Relaxed structures: F-43m BeS(110) on P3121 AlAsO4(10-12)

4 cells of BeS(110) on 1 of AlAsO4(10-12), with [001] along [1-210]; the film is strained by +2.6% and +1.9% in the plane and −0.7% along its normal. The learned potential PET-MAD placed the film on the substrate, for up to three pairs of terminations. DFT then relaxed up to 6 Å on each side of the interface, with the rest of the substrate held and the rest of the film rigid, and the same atoms of each slab alone.

The interface (18 Al, 18 As, 44 Be, 72 O and 44 S atoms), relaxed in r2SCAN+rVV10:
196
Lattice="4.9585 0 0 0 14.1191 0 0 0 53.76" pbc="T T F"
O 1.952 10.131 7.218
O 4.357 2.994 7.328
As 3.777 3.529 8.736
Al 1.204 10.624 8.673
O 1.302 12.415 8.776
O 2.121 3.3 9.007
O 4.474 10.21 8.966
O 4.05 5.206 9.06
As 0.341 13.622 9.457
O 1.412 0.66 10.108
O 4.495 2.81 10.126
O 2.016 9.915 10.108
Al 1.228 2.438 10.201
As 3.634 9.521 10.225
Al 3.548 6.181 10.341
O 3.898 7.851 10.257
O 4.324 12.903 10.657
O 1.872 5.862 10.779
O 4.163 10.066 11.73
O 1.779 2.931 11.806
O 4.462 5.811 12.14
As 1.164 6.375 12.193
Al 3.608 13.386 12.184
O 3.748 1.005 12.276
O 1.234 8.024 12.294
O 1.964 12.819 12.368
As 2.744 2.165 12.93
Al 0.2 9.298 12.927
O 1.958 5.67 13.487
O 4.48 12.693 13.539
O 3.716 3.352 13.633
O 1.241 10.488 13.633
Al 3.6 5.103 13.657
As 1.114 12.169 13.666
O 1.759 1.397 14.053
O 4.201 8.425 14.111
O 1.722 12.683 15.147
O 4.238 5.591 15.205
Al 1.12 1.886 15.601
O 1.236 3.636 15.625
As 3.593 8.939 15.592
O 3.72 10.62 15.625
O 2.001 8.415 15.719
O 4.437 1.319 15.771
As 0.252 4.8 16.333
Al 2.718 11.86 16.333
O 2.001 1.185 16.947
O 4.437 8.282 16.895
O 1.236 5.964 17.042
O 3.72 13.1 17.041
As 3.593 0.662 17.075
Al 1.12 7.715 17.065
O 4.238 4.009 17.461
O 1.722 11.037 17.52
O 4.201 1.176 18.555
O 1.759 8.204 18.614
Al 3.6 4.498 19.009
O 3.716 6.249 19.033
As 1.114 11.551 19
O 1.241 13.232 19.034
O 4.48 11.027 19.128
O 1.958 3.931 19.18
Al 0.239 0.353 19.742
As 2.731 7.412 19.742
O 1.958 10.894 20.304
O 1.241 1.593 20.45
O 4.48 3.798 20.356
As 1.114 3.274 20.483
O 3.716 8.576 20.45
Al 3.6 10.327 20.474
O 1.759 6.621 20.869
O 4.201 13.649 20.928
O 1.722 3.788 21.963
O 4.238 10.816 22.022
As 3.593 0.044 22.409
O 3.72 1.725 22.442
Al 1.12 7.11 22.418
O 1.236 8.861 22.441
O 4.407 6.461 22.534
O 2.001 13.639 22.536
As 0.286 10.071 23.137
Al 2.629 2.869 23.151
O 4.46 13.543 23.695
O 1.244 11.239 23.843
O 3.616 4.139 23.879
As 3.61 5.801 23.851
O 1.929 6.301 23.921
Al 1.152 13.007 23.949
O 4.277 9.239 24.194
O 1.578 2.06 24.291
O 4.321 6.359 25.25
O 1.834 13.47 25.483
O 2.12 8.942 25.643
Al 0.98 5.867 25.723
As 0.962 2.473 25.799
O 1.009 4.16 25.81
Al 3.678 9.742 25.768
O 4.399 1.787 25.956
O 3.555 11.463 25.957
As 2.18 12.231 26.717
O 4.745 8.949 26.891
O 1.557 6.79 27.04
O 1.906 1.986 27.08
As 1.376 8.505 27.108
Al 3.36 1.026 27.204
O 3.133 13.463 27.728
O 2.255 9.334 28.235
O 3.981 1.596 28.787
Be 3.645 12.968 29.235
S 0.163 0.387 29.383
S 4.671 4.424 29.358
Be 3.287 9.452 29.443
S 4.564 11.172 29.355
S 4.622 7.804 29.524
Be 3.575 2.793 29.69
Be 3.684 6.107 29.885
Be 0.821 11.302 31.027
S 2.16 13.111 30.97
S 2.145 2.593 31.141
Be 0.898 4.363 31.121
Be 1.014 0.77 31.207
S 2.109 6.093 31.174
Be 0.871 7.888 31.185
S 2.088 9.597 31.197
S 4.611 0.798 32.82
S 4.613 4.333 32.844
Be 3.362 9.636 32.844
S 4.603 11.396 32.826
Be 3.364 13.121 32.788
Be 3.404 2.58 32.871
Be 3.378 6.106 32.88
S 4.585 7.856 32.89
Be 0.895 0.801 34.545
S 2.12 2.567 34.545
Be 0.895 4.331 34.545
S 2.12 6.097 34.545
Be 0.895 7.861 34.545
S 2.12 9.626 34.545
Be 0.895 11.391 34.545
S 2.12 13.156 34.545
S 4.6 0.802 36.252
Be 3.375 2.566 36.252
S 4.6 4.332 36.252
Be 3.375 6.096 36.252
S 4.6 7.861 36.252
Be 3.375 9.626 36.252
S 4.6 11.391 36.252
Be 3.375 13.156 36.252
Be 0.895 0.801 37.96
S 2.12 2.567 37.96
Be 0.895 4.331 37.96
S 2.12 6.097 37.96
Be 0.895 7.861 37.96
S 2.12 9.626 37.96
Be 0.895 11.391 37.96
S 2.12 13.156 37.96
S 4.6 0.802 39.667
Be 3.375 2.566 39.667
S 4.6 4.332 39.667
Be 3.375 6.096 39.667
S 4.6 7.861 39.667
Be 3.375 9.626 39.667
S 4.6 11.391 39.667
Be 3.375 13.156 39.667
Be 0.895 0.801 41.374
S 2.12 2.567 41.374
Be 0.895 4.331 41.374
S 2.12 6.097 41.374
Be 0.895 7.861 41.374
S 2.12 9.626 41.374
Be 0.895 11.391 41.374
S 2.12 13.156 41.374
S 4.608 0.801 43.08
Be 3.38 2.566 43.055
S 4.608 4.33 43.08
Be 3.38 6.095 43.055
S 4.608 7.86 43.08
Be 3.38 9.625 43.055
S 4.608 11.39 43.08
Be 3.38 13.155 43.055
Be 0.9 0.801 44.819
S 2.119 2.566 44.777
Be 0.9 4.331 44.819
S 2.119 6.095 44.777
Be 0.9 7.86 44.819
S 2.119 9.625 44.777
Be 0.9 11.39 44.819
S 2.119 13.155 44.777
Be 3.722 2.565 46.062
Be 3.722 6.094 46.062
Be 3.722 9.624 46.062
Be 3.722 13.154 46.062
S 4.645 0.799 46.531
S 4.645 4.329 46.531
S 4.645 7.858 46.531
S 4.645 11.388 46.531

The strained slab of F-43m BeS(110) alone (44 Be and 44 S atoms), relaxed in r2SCAN+rVV10:
88
Lattice="4.9585 0 0 0 14.1191 0 0 0 30.24" pbc="T T F"
S 4.596 0.794 6.542
S 4.595 4.324 6.542
S 4.596 7.854 6.542
S 4.596 11.383 6.542
Be 3.665 2.559 6.992
Be 3.666 6.089 6.992
Be 3.665 9.619 6.992
Be 3.666 13.148 6.992
Be 0.86 0.794 8.244
Be 0.86 4.324 8.244
Be 0.86 7.853 8.244
Be 0.86 11.384 8.244
S 2.081 2.559 8.294
S 2.082 6.089 8.294
S 2.081 9.618 8.294
S 2.082 13.149 8.294
S 4.575 0.794 10
Be 3.342 2.559 10.019
S 4.575 4.323 10
Be 3.343 6.088 10.019
S 4.575 7.854 10
Be 3.342 9.618 10.019
S 4.575 11.383 10
Be 3.343 13.148 10.019
Be 0.86 0.793 11.705
S 2.085 2.558 11.705
Be 0.86 4.323 11.705
S 2.085 6.088 11.705
Be 0.86 7.853 11.705
S 2.085 9.618 11.705
Be 0.86 11.382 11.705
S 2.085 13.148 11.705
S 4.564 0.794 13.412
Be 3.339 2.558 13.412
S 4.564 4.323 13.412
Be 3.339 6.088 13.412
S 4.564 7.853 13.412
Be 3.339 9.618 13.412
S 4.564 11.383 13.412
Be 3.339 13.147 13.412
Be 0.86 0.793 15.12
S 2.085 2.558 15.12
Be 0.86 4.323 15.12
S 2.085 6.088 15.12
Be 0.86 7.853 15.12
S 2.085 9.618 15.12
Be 0.86 11.382 15.12
S 2.085 13.148 15.12
S 4.564 0.794 16.827
Be 3.339 2.558 16.827
S 4.564 4.323 16.827
Be 3.339 6.088 16.827
S 4.564 7.853 16.827
Be 3.339 9.618 16.827
S 4.564 11.383 16.827
Be 3.339 13.147 16.827
Be 0.86 0.793 18.534
S 2.085 2.558 18.534
Be 0.86 4.323 18.534
S 2.085 6.088 18.534
Be 0.86 7.853 18.534
S 2.085 9.618 18.534
Be 0.86 11.382 18.534
S 2.085 13.148 18.534
S 4.572 0.792 20.24
Be 3.344 2.557 20.215
S 4.572 4.322 20.24
Be 3.344 6.087 20.215
S 4.572 7.852 20.24
Be 3.344 9.617 20.215
S 4.572 11.382 20.24
Be 3.344 13.147 20.215
S 2.084 2.557 21.937
S 2.084 6.087 21.937
S 2.084 9.617 21.937
S 2.084 13.147 21.937
Be 0.864 0.792 21.979
Be 0.864 4.322 21.979
Be 0.864 7.852 21.979
Be 0.864 11.382 21.979
Be 3.686 2.556 23.222
Be 3.686 6.086 23.222
Be 3.686 9.616 23.222
Be 3.686 13.146 23.222
S 4.609 0.79 23.691
S 4.609 4.32 23.691
S 4.609 7.85 23.691
S 4.609 11.38 23.691
